Relaxed structures: I4/mmm TaNi2(112) on Fm-3m Au(100)

2 cells of TaNi2(112) on 5 of Au(100), with [1-31] along [01-3]; the film is strained by +3.7% and +2.4% in the plane and −1.6% along its normal. The learned potential PET-MAD placed the film on the substrate, for up to three pairs of terminations. DFT then relaxed up to 6 Å on each side of the interface, with the rest of the substrate held and the rest of the film rigid, and the same atoms of each slab alone.

The interface (30 Au, 24 Ni and 12 Ta atoms), relaxed in r2SCAN+rVV10:
66
Lattice="2.9074 5.8147 0 -5.8147 2.9074 0 0 0 35.84" pbc="T T F"
Au -1.451 1.448 6.661
Au -4.358 4.355 6.661
Au -1.451 4.355 6.661
Au 1.456 4.355 6.661
Au -1.451 7.262 6.661
Au -2.906 2.9 8.698
Au 0.001 2.9 8.698
Au -2.906 5.807 8.698
Au 0.001 5.807 8.698
Au -2.906 8.715 8.698
Au -1.447 1.457 10.766
Au -4.354 4.364 10.766
Au -1.447 4.364 10.766
Au 1.46 4.364 10.766
Au -1.447 7.271 10.766
Au -0.052 2.903 12.711
Au -2.865 5.726 12.758
Au 0.048 5.908 12.835
Au 0.015 0.041 12.85
Au -2.936 2.903 13.006
Au 1.482 4.148 14.642
Au -1.338 4.375 14.846
Au -1.645 7.263 14.885
Au -0.289 1.743 15.185
Au -3.653 3.738 16.052
Au 0.474 6.215 16.14
Au 0.845 3.353 17.178
Au -2.022 5.652 17.443
Au -2.945 8.414 17.476
Au -1.892 2.483 17.957
Ta -3.994 4.186 18.768
Ta 0.405 5.592 18.802
Ni -1.297 7.458 19.344
Ni 0.172 3.111 19.573
Ni -0.314 0.522 19.995
Ni -1.773 4.875 19.975
Ta -3.493 6.726 20.578
Ta -2.11 2.349 20.679
Ni -3.943 4.202 21.237
Ni 0.449 5.563 21.254
Ni -1.37 7.436 21.848
Ni 0.069 3.062 21.932
Ta -1.741 4.887 22.546
Ta -0.287 0.527 22.551
Ni -2.109 2.342 23.142
Ni -3.555 6.703 23.077
Ni -3.912 4.155 23.801
Ni 0.442 5.626 23.806
Ta 0.073 3.071 24.376
Ta -1.38 7.431 24.376
Ni -0.273 0.538 25.108
Ni -1.727 4.899 25.108
Ni -2.163 2.329 25.647
Ni -3.617 6.69 25.647
Ta -3.931 4.16 26.344
Ta 0.43 5.613 26.344
Ni -0.006 3.048 26.785
Ni -1.459 7.41 26.785
Ni -0.269 0.535 27.747
Ni -1.723 4.896 27.747
Ta -2.128 2.334 28.105
Ta -3.582 6.695 28.105
Ni -3.957 4.14 28.73
Ni 0.404 5.594 28.73
Ni 0.055 3.045 29.131
Ni -1.399 7.406 29.131

The strained slab of I4/mmm TaNi2(112) alone (24 Ni and 12 Ta atoms), relaxed in r2SCAN+rVV10:
36
Lattice="2.9074 5.8147 0 -5.8147 2.9074 0 0 0 24" pbc="T T F"
Ta -3.996 4.139 6.91
Ta 0.365 5.592 6.91
Ni 0.144 3.096 7.382
Ni -1.309 7.457 7.382
Ni -0.343 0.511 7.938
Ni -1.796 4.872 7.938
Ta -2.136 2.336 8.535
Ta -3.59 6.697 8.535
Ni -3.965 4.149 9.256
Ni 0.396 5.603 9.256
Ni 0.028 3.057 9.838
Ni -1.425 7.418 9.838
Ta -0.328 0.514 10.522
Ta -1.781 4.875 10.522
Ni -2.152 2.327 11.04
Ni -3.606 6.688 11.04
Ni -3.945 4.153 11.776
Ni 0.416 5.606 11.776
Ta 0.037 3.058 12.328
Ta -1.417 7.42 12.328
Ni -0.31 0.526 13.06
Ni -1.764 4.887 13.06
Ni -2.2 2.317 13.598
Ni -3.653 6.678 13.598
Ta -3.967 4.148 14.296
Ta 0.394 5.601 14.296
Ni -0.042 3.037 14.737
Ni -1.496 7.397 14.737
Ni -0.306 0.523 15.698
Ni -1.759 4.884 15.698
Ta -2.165 2.322 16.057
Ta -3.618 6.683 16.057
Ni -3.993 4.128 16.682
Ni 0.368 5.582 16.682
Ni 0.018 3.033 17.083
Ni -1.435 7.394 17.083

The interface (30 Au, 24 Ni and 12 Ta atoms), relaxed in r2SCAN+rVV10:
66
Lattice="2.9074 5.8147 0 -5.8147 2.9074 0 0 0 35.84" pbc="T T F"
Au -1.451 1.448 6.707
Au -4.358 4.355 6.707
Au -1.451 4.355 6.707
Au 1.456 4.355 6.707
Au -1.451 7.262 6.707
Au -2.906 2.9 8.744
Au 0.001 2.9 8.744
Au -2.906 5.807 8.744
Au 0.001 5.807 8.744
Au -2.906 8.715 8.744
Au -1.447 1.457 10.811
Au -4.354 4.364 10.811
Au -1.447 4.364 10.811
Au 1.46 4.364 10.811
Au -1.447 7.271 10.811
Au -2.955 2.948 12.793
Au 0.018 2.876 12.803
Au 0.052 5.775 12.859
Au -2.858 5.876 12.855
Au -5.784 2.906 13.064
Au -1.544 1.751 14.776
Au 1.148 4.2 14.934
Au -3.949 4.426 14.945
Au -1.322 6.888 15.003
Au -1.399 4.286 15.989
Au 0.007 0.02 16.215
Au -2.949 6.221 17.365
Au -1.54 1.911 17.508
Au -3.675 3.605 17.742
Au 0.646 5.02 17.701
Ni 0.577 2.591 18.799
Ni -0.902 6.941 18.793
Ta -1.468 4.332 19.177
Ta 2.881 5.778 19.162
Ni -3.125 6.201 20.002
Ni -1.677 1.835 20.058
Ni -3.661 3.597 20.416
Ni 0.702 5.055 20.406
Ta 0.432 2.54 21.171
Ta -1.032 6.902 21.168
Ni -1.465 4.327 21.641
Ni 2.888 5.795 21.639
Ni -1.753 1.812 22.47
Ni -3.211 6.176 22.451
Ta -3.599 3.617 22.985
Ta 0.761 5.076 22.984
Ni 0.435 2.539 23.695
Ni -1.023 6.896 23.693
Ni -5.779 2.889 24.251
Ni -1.418 4.343 24.251
Ta -1.773 1.804 24.905
Ta -3.227 6.165 24.905
Ni -3.602 3.623 25.498
Ni 0.759 5.076 25.498
Ni 0.414 2.536 26.203
Ni -1.04 6.897 26.203
Ta -1.444 4.336 26.768
Ta -2.898 8.697 26.768
Ni -1.751 1.812 27.546
Ni -3.204 6.173 27.546
Ni -3.668 3.598 28.024
Ni 0.693 5.051 28.024
Ta 0.405 2.53 28.59
Ta -1.048 6.891 28.59
Ni -1.527 4.312 29.081
Ni 2.834 5.766 29.081

The strained slab of I4/mmm TaNi2(112) alone (24 Ni and 12 Ta atoms), relaxed in r2SCAN+rVV10:
36
Lattice="2.9074 5.8147 0 -5.8147 2.9074 0 0 0 24" pbc="T T F"
Ni 0.473 2.547 6.905
Ni -0.981 6.908 6.905
Ta -1.463 4.324 7.357
Ta -2.916 8.685 7.357
Ni -1.724 1.814 7.96
Ni -3.178 6.175 7.96
Ni -3.658 3.592 8.429
Ni 0.703 5.046 8.429
Ta 0.386 2.517 9.203
Ta -1.067 6.878 9.203
Ni -1.473 4.321 9.735
Ni -2.926 8.682 9.735
Ni -1.797 1.79 10.479
Ni -3.25 6.151 10.479
Ta -3.623 3.602 11.046
Ta 0.738 5.056 11.046
Ni 0.398 2.518 11.728
Ni -1.055 6.878 11.728
Ni -1.447 4.325 12.296
Ni -2.9 8.686 12.296
Ta -1.802 1.786 12.949
Ta -3.255 6.147 12.949
Ni -3.631 3.605 13.542
Ni 0.73 5.058 13.542
Ni 0.385 2.518 14.247
Ni -1.069 6.879 14.247
Ta -1.473 4.318 14.813
Ta -2.927 8.679 14.813
Ni -1.78 1.794 15.591
Ni -3.233 6.155 15.591
Ni -3.697 3.58 16.069
Ni 0.664 5.034 16.069
Ta 0.376 2.512 16.635
Ta -1.077 6.873 16.635
Ni -1.556 4.294 17.125
Ni 2.805 5.748 17.125

The interface (30 Au, 24 Ni and 12 Ta atoms), relaxed in r2SCAN+rVV10:
66
Lattice="2.9074 5.8147 0 -5.8147 2.9074 0 0 0 35.84" pbc="T T F"
Au -1.451 1.448 6.783
Au -4.358 4.355 6.783
Au -1.451 4.355 6.783
Au 1.456 4.355 6.783
Au -1.451 7.262 6.783
Au -2.906 2.9 8.819
Au 0.001 2.9 8.819
Au -2.906 5.807 8.819
Au 0.001 5.807 8.819
Au -2.906 8.715 8.819
Au -1.447 1.457 10.887
Au -4.354 4.364 10.887
Au -1.447 4.364 10.887
Au 1.46 4.364 10.887
Au -1.447 7.271 10.887
Au -5.808 2.909 12.936
Au 0.001 2.914 12.917
Au -2.903 5.788 12.926
Au -2.919 2.911 12.951
Au 0.011 5.836 12.951
Au 1.465 4.271 14.92
Au -1.388 1.523 14.96
Au -1.522 4.371 14.99
Au -1.482 7.288 14.987
Au -4.36 4.287 15.124
Au 0.085 5.944 16.812
Au -0.028 3.047 16.972
Au 2.76 5.543 17.063
Au -2.894 5.451 17.247
Au -3.343 2.546 17.918
Ni -5.078 4.307 18.727
Ni -0.709 4.794 18.788
Ni -2.462 7.082 19.239
Ni -1.185 2.571 19.256
Ta 1.412 5.913 19.667
Ta -2.943 4.534 19.871
Ni 1.016 3.436 20.309
Ni -3.252 1.918 20.487
Ni -5.124 3.684 21.066
Ni -0.771 5.284 21.12
Ta -1.13 2.644 21.645
Ta -2.611 7.032 21.664
Ni 1.403 5.929 22.244
Ni -2.93 4.442 22.348
Ni -3.337 1.904 22.938
Ni 1.028 3.362 22.899
Ta -5.145 3.733 23.564
Ta -0.773 5.195 23.576
Ni -1.144 2.648 24.163
Ni -2.598 7.009 24.163
Ni -2.966 4.463 24.866
Ni 1.395 5.916 24.866
Ta -3.339 1.918 25.43
Ta 1.022 3.371 25.43
Ni -5.147 3.742 26.077
Ni -0.786 5.196 26.077
Ni -1.177 2.645 26.674
Ni -2.631 7.006 26.674
Ta -2.998 4.453 27.389
Ta 1.362 5.907 27.389
Ni -3.348 1.915 28.021
Ni 1.013 3.369 28.021
Ni -5.277 3.694 28.57
Ni -0.916 5.147 28.57
Ta -1.148 2.644 29.03
Ta -2.601 7.005 29.03

The strained slab of I4/mmm TaNi2(112) alone (24 Ni and 12 Ta atoms), relaxed in r2SCAN+rVV10:
36
Lattice="2.9074 5.8147 0 -5.8147 2.9074 0 0 0 24" pbc="T T F"
Ni -5.232 3.905 6.915
Ni -0.882 5.388 6.916
Ni -1.172 2.751 7.321
Ni -2.633 7.122 7.318
Ta -2.987 4.487 7.934
Ta 1.371 5.943 7.935
Ni -3.384 1.918 8.278
Ni 0.983 3.365 8.282
Ni -5.109 3.731 9.233
Ni -0.746 5.176 9.232
Ta -1.194 2.631 9.686
Ta -2.648 6.993 9.684
Ni -2.953 4.459 10.406
Ni 1.408 5.911 10.406
Ni -3.393 1.894 10.914
Ni 0.968 3.349 10.915
Ta -5.173 3.727 11.663
Ta -0.813 5.181 11.662
Ni -1.187 2.636 12.224
Ni -2.64 6.997 12.224
Ni -3.009 4.45 12.927
Ni 1.353 5.904 12.927
Ta -3.382 1.905 13.492
Ta 0.979 3.359 13.492
Ni -5.19 3.73 14.139
Ni -0.829 5.183 14.139
Ni -1.22 2.632 14.736
Ni -2.674 6.994 14.736
Ta -3.041 4.441 15.451
Ta 1.32 5.895 15.451
Ni -3.391 1.903 16.083
Ni 0.97 3.356 16.083
Ni -5.32 3.681 16.631
Ni -0.959 5.135 16.631
Ta -1.19 2.632 17.092
Ta -2.644 6.993 17.092
